Relaxed structures: Pnma TiB(001) on R-3m Y2C(0001)

4 cells of TiB(001) on 7 of Y2C(0001), with [010] along [10-10]; the film is strained by +3.6% and +2.6% in the plane and −1.1% along its normal. The learned potential PET-MAD placed the film on the substrate, for up to three pairs of terminations. DFT then relaxed up to 6 Å on each side of the interface, with the rest of the substrate held and the rest of the film rigid, and the same atoms of each slab alone.

The interface (48 B, 14 C, 48 Ti and 28 Y atoms), relaxed in r2SCAN+rVV10:
138
Lattice="0 6.253 0 -12.6356 -3.1265 0 0 0 38.4" pbc="T T F"
Y -12.618 -1.03 7.343
Y -9.008 -1.03 7.343
Y -5.398 -1.03 7.343
Y -10.813 2.097 7.343
Y -7.203 2.097 7.343
Y -3.593 2.097 7.343
Y -1.788 5.223 7.343
C -10.816 -2.07 8.637
C -12.621 1.056 8.637
C -9.011 1.056 8.637
C -5.401 1.056 8.637
C -1.791 1.056 8.637
C -7.206 4.183 8.637
C -3.596 4.183 8.637
Y -12.616 -3.114 10.022
Y -10.811 0.013 10.022
Y -7.201 0.013 10.022
Y -3.59 0.013 10.022
Y -9.006 3.139 10.022
Y -5.396 3.139 10.022
Y -1.785 3.139 10.022
Y -9.011 1.028 13.442
Y -3.627 4.152 13.43
Y -10.857 -2.107 13.463
Y -5.428 1.011 13.458
Y -1.767 1.059 13.48
Y -7.214 4.175 13.477
Y -0.016 4.157 13.482
C -10.844 -0.046 14.686
C -3.616 -0.044 14.662
C -8.986 3.091 14.695
C -5.441 3.095 14.73
C -1.803 3.16 14.718
C -7.227 0.016 14.784
C -0.044 -0.011 14.808
Y -9.104 -1.04 16.106
Y -10.821 2.103 16.096
Y -3.584 2.095 16.07
Y -1.911 5.22 16.099
Y -7.156 2.092 16.154
Y -5.411 -1.037 16.265
Y -12.495 -1.047 16.381
B -10.516 -2.555 17.982
B -10.484 0.516 18.006
B -4.177 0.528 18.01
B -4.149 3.671 18.014
B -3.942 5.229 18.648
B -10.275 -1.025 18.669
B -10.262 2.11 18.703
B -3.951 2.099 18.714
Ti -8.478 0.525 18.895
Ti -2.159 0.605 18.888
Ti -2.142 3.594 18.886
Ti -8.488 3.678 18.89
Ti -11.748 -2.593 19.834
Ti -11.752 0.547 19.828
Ti -5.456 0.529 19.821
Ti -5.453 3.673 19.815
B -7.237 2.103 20.12
B -0.897 2.099 20.149
B -0.926 5.229 20.122
B -7.243 -1.026 20.156
Ti -9.447 -1.024 21.026
B -7.563 0.541 20.996
B -1.241 0.534 20.991
Ti -9.445 2.102 21.013
Ti -3.124 2.103 21.02
B -7.563 3.662 20.993
B -1.242 3.669 20.992
Ti -3.128 5.228 21.003
Ti -12.551 -1.023 22.211
Ti -6.234 -1.024 22.211
Ti -12.552 2.101 22.206
Ti -6.237 2.101 22.204
B -10.734 -2.589 22.27
B -10.734 0.54 22.269
B -4.416 0.538 22.264
B -4.416 3.665 22.264
B -10.364 -1.025 23.197
B -10.365 2.103 23.19
B -4.05 2.102 23.194
B -4.043 5.228 23.179
Ti -8.519 0.542 23.271
Ti -2.202 0.544 23.269
Ti -8.52 3.662 23.271
Ti -2.203 3.66 23.27
Ti -11.684 -2.588 24.435
Ti -11.684 0.538 24.435
Ti -5.366 0.538 24.435
Ti -5.366 3.665 24.435
B -7.21 -1.023 24.523
B -7.21 2.103 24.523
B -0.892 2.103 24.523
B -0.892 5.23 24.523
B -7.576 0.54 25.434
B -1.258 0.54 25.434
B -7.576 3.667 25.434
B -1.258 3.667 25.434
Ti -9.418 -1.026 25.521
Ti -9.418 2.101 25.521
Ti -3.1 2.101 25.521
Ti -3.1 5.227 25.521
Ti -12.588 -1.025 26.67
Ti -6.27 -1.025 26.67
Ti -12.588 2.102 26.67
Ti -6.27 2.102 26.67
B -10.746 -2.587 26.754
B -10.746 0.539 26.754
B -4.428 0.539 26.754
B -4.428 3.666 26.754
B -10.377 -1.024 27.659
B -10.377 2.103 27.659
B -4.059 2.103 27.659
B -4.059 5.229 27.659
Ti -8.56 0.538 27.792
Ti -2.242 0.538 27.792
Ti -8.56 3.665 27.792
Ti -2.242 3.664 27.792
Ti -11.68 -2.588 28.94
Ti -11.68 0.538 28.94
Ti -5.362 0.538 28.94
Ti -5.362 3.665 28.94
B -7.236 -1.025 28.99
B -7.236 2.102 28.99
B -0.918 2.102 28.99
B -0.918 5.228 28.99
B -7.576 0.539 29.933
B -1.258 0.539 29.933
B -7.576 3.665 29.933
B -1.258 3.665 29.933
Ti -9.398 -1.025 30.007
Ti -9.398 2.101 30.007
Ti -3.08 2.101 30.007
Ti -3.08 5.228 30.007
Ti -12.627 -1.027 31.027
Ti -6.309 -1.027 31.027
Ti -12.627 2.099 31.027
Ti -6.309 2.099 31.027

The strained slab of Pnma TiB(001) alone (48 B and 48 Ti atoms), relaxed in r2SCAN+rVV10:
96
Lattice="0 6.253 0 -12.6356 -3.1265 0 0 0 25.92" pbc="T T F"
B -10.319 0.538 6.679
B -4.001 0.538 6.679
B -10.318 3.664 6.679
B -4.001 3.665 6.679
B -10.175 -1.025 7.005
B -10.175 2.101 7.005
B -3.857 2.101 7.005
B -3.857 5.228 7.005
Ti -8.236 0.537 7.159
Ti -1.918 0.537 7.159
Ti -8.236 3.664 7.159
Ti -1.918 3.664 7.159
Ti -11.79 -2.59 8.287
Ti -11.79 0.537 8.287
Ti -5.472 0.537 8.287
Ti -5.472 3.664 8.287
B -7.199 -1.026 8.487
B -7.199 2.1 8.487
B -0.881 2.1 8.487
B -0.881 5.227 8.487
Ti -9.424 -1.026 9.313
B -7.587 0.537 9.335
B -1.269 0.537 9.335
Ti -9.424 2.1 9.313
Ti -3.107 2.1 9.313
B -7.587 3.664 9.335
B -1.269 3.664 9.335
Ti -3.107 5.227 9.313
B -10.714 -2.59 10.594
Ti -12.533 -1.027 10.559
Ti -6.215 -1.027 10.559
B -10.714 0.537 10.594
B -4.397 0.537 10.594
Ti -12.533 2.1 10.559
Ti -6.215 2.1 10.559
B -4.397 3.663 10.594
B -10.339 -1.026 11.519
B -10.339 2.101 11.519
B -4.021 2.101 11.519
B -4.021 5.227 11.519
Ti -8.512 0.537 11.612
Ti -2.194 0.537 11.612
Ti -8.512 3.664 11.612
Ti -2.194 3.664 11.612
Ti -11.668 -2.59 12.771
Ti -11.668 0.537 12.771
Ti -5.35 0.537 12.771
Ti -5.35 3.663 12.771
B -7.193 -1.025 12.859
B -7.193 2.102 12.859
B -0.875 2.102 12.859
B -0.875 5.228 12.859
B -7.559 0.538 13.77
B -1.242 0.538 13.77
B -7.559 3.665 13.77
B -1.242 3.665 13.77
Ti -9.402 -1.027 13.857
Ti -9.402 2.099 13.857
Ti -3.084 2.099 13.857
Ti -3.084 5.226 13.857
Ti -12.572 -1.026 15.005
Ti -6.254 -1.026 15.005
Ti -12.572 2.1 15.005
Ti -6.254 2.1 15.005
B -10.73 -2.589 15.09
B -10.73 0.538 15.09
B -4.412 0.538 15.09
B -4.412 3.664 15.09
B -10.361 -1.026 15.994
B -10.361 2.101 15.994
B -4.043 2.101 15.994
B -4.043 5.228 15.994
Ti -8.543 0.536 16.128
Ti -2.225 0.536 16.128
Ti -8.543 3.663 16.128
Ti -2.225 3.663 16.128
Ti -11.664 -2.59 17.276
B -7.219 -1.026 17.326
Ti -11.664 0.537 17.276
Ti -5.346 0.537 17.276
B -7.219 2.1 17.326
B -0.902 2.1 17.326
Ti -5.346 3.663 17.276
B -0.902 5.227 17.326
Ti -9.381 -1.027 18.343
B -7.56 0.537 18.269
B -1.242 0.537 18.269
Ti -9.381 2.099 18.343
Ti -3.063 2.099 18.343
B -7.56 3.664 18.269
B -1.242 3.664 18.269
Ti -3.063 5.226 18.343
Ti -12.61 -1.029 19.363
Ti -6.292 -1.029 19.363
Ti -12.61 2.098 19.363
Ti -6.292 2.098 19.363

The interface (48 B, 14 C, 48 Ti and 28 Y atoms), relaxed in r2SCAN+rVV10:
138
Lattice="0 6.253 0 -12.6356 -3.1265 0 0 0 38.4" pbc="T T F"
Y -12.618 -1.03 7.545
Y -9.008 -1.03 7.545
Y -5.398 -1.03 7.545
Y -10.813 2.097 7.545
Y -7.203 2.097 7.545
Y -3.593 2.097 7.545
Y -1.788 5.223 7.545
C -10.816 -2.07 8.839
C -12.621 1.056 8.839
C -9.011 1.056 8.839
C -5.401 1.056 8.839
C -1.791 1.056 8.839
C -7.206 4.183 8.839
C -3.596 4.183 8.839
Y -12.616 -3.114 10.224
Y -10.811 0.013 10.224
Y -7.201 0.013 10.224
Y -3.59 0.013 10.224
Y -9.006 3.139 10.224
Y -5.396 3.139 10.224
Y -1.785 3.139 10.224
Y -10.832 -2.075 13.642
Y -9.01 1.027 13.65
Y -5.454 1.044 13.648
Y -1.808 1.01 13.624
Y -7.241 4.122 13.646
Y -0.025 4.146 13.632
Y -3.604 4.161 13.625
C -10.861 -0.023 14.934
C -3.623 -0.027 14.907
C -9.013 3.098 14.908
C -5.421 3.113 14.894
C -1.803 3.091 14.939
C -0.028 6.237 14.914
C -7.231 -0.046 14.954
Y -5.475 -1.068 16.227
Y -10.862 2.073 16.165
Y -3.57 2.068 16.215
Y -8.957 -1.013 16.363
Y -0.081 2.064 16.403
Y -1.776 5.239 16.445
Y -7.294 2.106 16.57
B -8.743 0.747 18.641
B -2.397 0.747 18.616
Ti -10.527 -0.83 18.71
Ti -4.135 -0.806 18.712
B -8.699 3.835 18.679
B -2.445 3.855 18.689
Ti -10.463 2.333 18.762
Ti -4.242 2.332 18.777
B -8.323 -0.828 19.393
B -8.26 2.284 19.427
B -1.965 2.299 19.37
B -1.981 5.424 19.411
Ti -6.479 0.719 19.586
Ti -0.166 0.755 19.592
Ti -0.159 3.837 19.582
Ti -6.48 3.875 19.584
Ti -9.627 -2.381 20.811
Ti -9.626 0.717 20.802
Ti -3.3 0.732 20.796
Ti -3.314 3.868 20.821
B -11.492 -0.827 20.881
B -5.169 -0.826 20.87
B -11.486 2.298 20.872
B -5.169 2.3 20.885
B -11.851 -2.392 21.784
B -11.85 0.737 21.779
B -5.53 0.735 21.78
B -5.536 3.865 21.785
Ti -1.042 5.427 21.844
Ti -7.364 -0.825 21.851
Ti -7.357 2.296 21.859
Ti -1.044 2.299 21.862
Ti -10.523 -0.826 23.029
Ti -4.204 -0.824 23.026
Ti -10.525 2.298 23.026
Ti -4.205 2.299 23.028
B -8.684 0.738 23.12
B -2.367 0.736 23.122
B -8.684 3.86 23.119
B -2.365 3.864 23.122
B -8.318 -0.826 24.029
B -8.318 2.301 24.029
B -2 2.301 24.029
B -2 5.427 24.029
Ti -6.476 0.736 24.119
Ti -0.158 0.736 24.119
Ti -6.476 3.862 24.119
Ti -0.158 3.862 24.119
Ti -9.633 0.736 25.283
Ti -3.315 0.736 25.283
Ti -9.633 3.862 25.283
Ti -3.315 3.862 25.283
B -11.476 -0.826 25.371
B -5.158 -0.826 25.371
B -11.476 2.301 25.371
B -5.158 2.301 25.371
B -11.838 -2.388 26.27
B -11.838 0.739 26.27
B -5.52 0.739 26.27
B -5.52 3.865 26.27
Ti -7.369 -0.825 26.362
Ti -7.369 2.301 26.362
Ti -1.051 2.301 26.362
Ti -1.051 5.428 26.362
Ti -10.529 -0.826 27.534
Ti -4.211 -0.826 27.534
Ti -10.529 2.3 27.534
Ti -4.211 2.3 27.534
B -8.699 0.738 27.627
B -2.381 0.738 27.627
B -8.699 3.865 27.627
B -2.381 3.865 27.627
B -8.328 -0.824 28.542
B -8.328 2.302 28.542
B -2.01 2.302 28.542
B -2.01 5.429 28.542
Ti -6.515 0.737 28.564
Ti -0.197 0.737 28.564
Ti -6.515 3.864 28.564
Ti -0.197 3.864 28.564
Ti -9.653 0.737 29.785
Ti -3.335 0.737 29.785
Ti -9.653 3.863 29.785
Ti -3.335 3.863 29.785
B -11.45 -0.824 29.93
B -5.132 -0.824 29.93
B -11.45 2.302 29.93
B -5.132 2.302 29.93
B -11.927 -2.386 30.589
B -11.927 0.741 30.589
B -5.609 0.741 30.589
B -5.609 3.867 30.589
Ti -7.188 -0.823 30.854
Ti -7.188 2.303 30.854
Ti -0.871 2.303 30.854
Ti -0.871 5.43 30.854

The strained slab of Pnma TiB(001) alone (48 B and 48 Ti atoms), relaxed in r2SCAN+rVV10:
96
Lattice="0 6.253 0 -12.6356 -3.1265 0 0 0 25.6" pbc="T T F"
Ti -10.345 -0.832 6.607
Ti -4.027 -0.832 6.607
Ti -10.345 2.295 6.607
Ti -4.027 2.295 6.607
B -8.795 0.731 6.934
B -2.477 0.731 6.934
B -8.795 3.857 6.934
B -2.477 3.858 6.934
B -8.328 -0.832 7.639
B -8.328 2.294 7.639
B -2.01 2.295 7.639
B -2.01 5.421 7.639
Ti -6.497 0.731 7.705
Ti -0.179 0.731 7.705
Ti -6.497 3.858 7.705
Ti -0.179 3.858 7.705
B -11.468 -0.832 8.921
B -5.15 -0.832 8.921
B -11.468 2.295 8.921
B -5.15 2.295 8.921
Ti -9.652 0.731 8.966
Ti -3.335 0.731 8.966
Ti -9.652 3.858 8.966
Ti -3.335 3.858 8.966
B -11.848 -2.395 9.845
B -11.848 0.731 9.845
B -5.53 0.731 9.845
B -5.53 3.858 9.845
Ti -7.356 -0.832 9.943
Ti -7.356 2.295 9.943
Ti -1.038 2.295 9.943
Ti -1.038 5.421 9.943
Ti -10.528 -0.832 11.125
Ti -4.21 -0.832 11.125
Ti -10.528 2.295 11.125
Ti -4.21 2.295 11.125
B -8.677 0.732 11.227
B -2.359 0.732 11.227
B -8.677 3.858 11.227
B -2.359 3.858 11.227
B -8.312 -0.831 12.129
B -8.312 2.296 12.129
B -1.994 2.296 12.129
B -1.994 5.422 12.129
Ti -6.47 0.731 12.219
Ti -0.152 0.731 12.219
Ti -6.47 3.857 12.219
Ti -0.152 3.857 12.219
Ti -9.626 0.731 13.383
Ti -3.308 0.731 13.383
Ti -9.626 3.857 13.383
Ti -3.308 3.857 13.383
B -11.47 -0.831 13.471
B -5.152 -0.831 13.471
B -11.47 2.296 13.471
B -5.152 2.296 13.471
B -11.831 -2.393 14.37
B -11.831 0.734 14.37
B -5.514 0.734 14.37
B -5.514 3.86 14.37
Ti -7.363 -0.83 14.462
Ti -7.363 2.296 14.462
Ti -1.045 2.296 14.462
Ti -1.045 5.423 14.462
Ti -10.523 -0.831 15.634
Ti -4.205 -0.831 15.634
Ti -10.523 2.295 15.634
Ti -4.205 2.295 15.634
B -8.693 0.733 15.727
B -2.375 0.734 15.727
B -8.693 3.86 15.727
B -2.375 3.86 15.727
B -8.321 -0.829 16.642
B -8.321 2.297 16.642
B -2.004 2.297 16.642
B -2.004 5.424 16.642
Ti -6.508 0.732 16.664
Ti -0.191 0.732 16.664
Ti -6.508 3.859 16.664
Ti -0.191 3.859 16.664
Ti -9.647 0.732 17.885
Ti -3.329 0.732 17.885
Ti -9.647 3.858 17.885
Ti -3.329 3.858 17.885
B -11.444 -0.829 18.03
B -5.126 -0.829 18.03
B -11.444 2.297 18.03
B -5.126 2.297 18.03
B -11.92 -2.391 18.689
B -11.92 0.736 18.689
B -5.602 0.736 18.689
B -5.602 3.862 18.689
Ti -7.182 -0.828 18.954
Ti -7.182 2.298 18.954
Ti -0.864 2.298 18.954
Ti -0.864 5.425 18.954

The interface (48 B, 14 C, 48 Ti and 28 Y atoms), relaxed in r2SCAN+rVV10:
138
Lattice="0 6.253 0 -12.6356 -3.1265 0 0 0 38.4" pbc="T T F"
Y -12.618 -1.03 7.49
Y -9.008 -1.03 7.49
Y -5.398 -1.03 7.49
Y -10.813 2.097 7.49
Y -7.203 2.097 7.49
Y -3.593 2.097 7.49
Y -1.788 5.223 7.49
C -10.816 -2.07 8.784
C -12.621 1.056 8.784
C -9.011 1.056 8.784
C -5.401 1.056 8.784
C -1.791 1.056 8.784
C -7.206 4.183 8.784
C -3.596 4.183 8.784
Y -12.616 -3.114 10.168
Y -10.811 0.013 10.168
Y -7.201 0.013 10.168
Y -3.59 0.013 10.168
Y -9.006 3.139 10.168
Y -5.396 3.139 10.168
Y -1.785 3.139 10.168
Y -10.812 -2.009 13.538
Y -12.634 1.131 13.529
Y -9.037 1.104 13.546
Y -1.836 1.106 13.536
Y -3.606 4.226 13.547
Y -7.235 4.255 13.512
Y -5.391 1.131 13.556
C -12.615 -3.039 14.842
C -5.418 3.247 14.828
C -10.816 0.12 14.9
C -7.225 0.074 14.866
C -3.593 0.115 14.949
C -9.054 3.239 14.894
C -1.842 3.21 14.859
Y -5.408 -1.002 16.15
Y -0.054 2.146 16.089
Y -7.264 2.167 16.159
Y -1.781 5.271 16.248
Y -8.993 -0.972 16.294
Y -10.804 2.139 16.263
Y -3.6 2.129 16.361
B -1.562 1.852 18.552
Ti -12.593 -2.838 18.719
B -7.8 -1.287 18.673
Ti -12.571 0.337 18.736
Ti -6.258 0.343 18.728
B -7.883 1.851 18.738
Ti -6.215 3.389 18.725
B -1.535 4.989 18.86
Ti -9.239 0.303 19.596
Ti -2.926 0.32 19.586
Ti -9.238 3.439 19.572
Ti -2.923 3.432 19.613
B -11.162 -1.254 19.897
B -11.134 1.882 19.863
B -4.82 1.872 19.902
B -4.827 5 19.868
B -11.445 -2.816 20.73
B -11.443 0.316 20.733
B -5.125 0.307 20.734
B -5.125 3.439 20.739
Ti -7.008 -1.253 20.827
Ti -7.018 1.876 20.848
Ti -0.711 1.878 20.81
Ti -0.673 5 20.88
Ti -10.107 -1.253 21.953
Ti -10.116 1.878 21.955
Ti -3.792 1.874 21.965
Ti -3.796 5.003 21.958
B -8.314 0.313 22.068
B -1.996 0.316 22.075
B -8.314 3.439 22.07
B -1.997 3.438 22.073
B -7.944 -1.249 22.993
B -7.946 1.877 22.997
B -1.62 1.877 22.991
B -1.631 5.004 23.006
Ti -12.408 -2.809 23.061
Ti -12.408 0.311 23.061
Ti -6.09 0.312 23.059
Ti -6.093 3.442 23.059
Ti -9.255 0.313 24.225
Ti -2.937 0.314 24.225
Ti -9.255 3.44 24.225
Ti -2.937 3.44 24.225
B -11.098 -1.248 24.312
B -11.098 1.879 24.312
B -4.78 1.879 24.312
B -4.78 5.005 24.312
B -11.464 -2.811 25.223
B -11.464 0.315 25.223
B -5.146 0.315 25.223
B -5.146 3.442 25.223
Ti -6.989 -1.25 25.311
Ti -6.989 1.876 25.311
Ti -0.671 1.876 25.311
Ti -0.671 5.003 25.311
Ti -10.166 -1.25 26.454
B -8.302 0.315 26.545
B -1.984 0.314 26.545
Ti -10.166 1.877 26.454
Ti -3.848 1.877 26.454
B -8.302 3.441 26.545
B -1.984 3.441 26.545
Ti -3.848 5.003 26.454
B -7.95 -1.249 27.454
B -7.95 1.878 27.454
B -1.632 1.878 27.454
B -1.632 5.004 27.454
Ti -12.445 -2.813 27.585
Ti -12.445 0.314 27.585
Ti -6.128 0.314 27.585
Ti -6.128 3.44 27.585
Ti -9.287 0.313 28.663
Ti -2.969 0.313 28.663
Ti -9.287 3.44 28.663
Ti -2.969 3.44 28.663
B -11.139 -1.248 28.844
B -11.139 1.879 28.844
B -4.821 1.879 28.844
B -4.821 5.005 28.844
B -11.464 -2.811 29.7
B -11.464 0.315 29.7
B -5.147 0.315 29.7
B -5.147 3.442 29.7
Ti -7.034 -1.248 29.93
Ti -7.034 1.879 29.93
Ti -0.716 1.879 29.93
Ti -0.716 5.005 29.93
B -8.471 0.313 30.739
B -2.153 0.313 30.739
B -8.471 3.44 30.739
B -2.153 3.44 30.739
Ti -10.035 -1.248 30.896
Ti -10.035 1.879 30.896
Ti -3.717 1.879 30.896
Ti -3.717 5.005 30.896

The strained slab of Pnma TiB(001) alone (48 B and 48 Ti atoms), relaxed in r2SCAN+rVV10:
96
Lattice="0 6.253 0 -12.6356 -3.1265 0 0 0 25.6" pbc="T T F"
Ti -12.529 -2.753 6.658
Ti -12.529 0.373 6.658
Ti -6.211 0.373 6.658
Ti -6.211 3.5 6.658
B -7.752 -1.191 6.861
B -7.752 1.935 6.861
B -1.435 1.935 6.861
B -1.435 5.062 6.861
Ti -9.213 0.374 7.613
Ti -2.895 0.374 7.613
Ti -9.213 3.5 7.613
Ti -2.895 3.5 7.613
B -11.108 -1.189 7.864
B -11.108 1.937 7.864
B -4.79 1.937 7.864
B -4.79 5.064 7.864
B -11.451 -2.753 8.71
B -11.451 0.374 8.71
B -5.133 0.374 8.71
B -5.133 3.5 8.71
Ti -6.963 -1.19 8.902
Ti -6.963 1.937 8.902
Ti -0.645 1.937 8.902
Ti -0.645 5.064 8.902
Ti -10.121 -1.19 9.979
Ti -10.121 1.937 9.979
Ti -3.804 1.937 9.979
Ti -3.804 5.063 9.979
B -8.311 0.374 10.102
B -1.993 0.374 10.102
B -8.311 3.5 10.102
B -1.993 3.5 10.102
B -7.958 -1.19 11.032
B -7.958 1.937 11.032
B -1.641 1.937 11.032
B -1.641 5.063 11.032
Ti -12.406 -2.752 11.089
Ti -12.406 0.374 11.089
Ti -6.089 0.374 11.089
Ti -6.089 3.501 11.089
B -11.104 -1.188 12.343
Ti -9.261 0.373 12.255
Ti -2.943 0.373 12.255
B -11.104 1.938 12.343
B -4.787 1.938 12.343
Ti -9.261 3.5 12.255
Ti -2.943 3.5 12.255
B -4.787 5.065 12.343
B -11.471 -2.752 13.254
Ti -6.995 -1.191 13.341
B -11.471 0.375 13.254
B -5.153 0.375 13.254
Ti -6.995 1.936 13.341
Ti -0.677 1.936 13.341
B -5.153 3.501 13.254
Ti -0.677 5.062 13.341
Ti -10.173 -1.19 14.485
Ti -10.173 1.937 14.485
Ti -3.855 1.937 14.485
Ti -3.855 5.063 14.485
B -8.309 0.374 14.575
B -1.991 0.374 14.575
B -8.309 3.501 14.575
B -1.991 3.501 14.575
B -7.957 -1.189 15.484
B -7.957 1.937 15.484
B -1.639 1.937 15.484
B -1.639 5.064 15.484
Ti -12.452 -2.753 15.616
Ti -12.452 0.373 15.616
Ti -6.134 0.373 15.616
Ti -6.134 3.5 15.616
Ti -9.293 0.373 16.693
Ti -2.975 0.373 16.693
Ti -9.293 3.499 16.693
Ti -2.975 3.499 16.693
B -11.145 -1.188 16.874
B -4.827 -1.188 16.874
B -11.145 1.938 16.874
B -4.827 1.938 16.874
B -11.471 -2.752 17.731
B -11.471 0.375 17.731
B -5.153 0.375 17.731
B -5.153 3.501 17.731
Ti -7.041 -1.188 17.961
Ti -7.041 1.938 17.961
Ti -0.723 1.938 17.961
Ti -0.723 5.065 17.961
B -8.477 0.373 18.77
B -2.16 0.373 18.77
B -8.477 3.499 18.77
B -2.16 3.499 18.77
Ti -10.041 -1.188 18.927
Ti -10.041 1.938 18.927
Ti -3.723 1.938 18.927
Ti -3.723 5.065 18.927
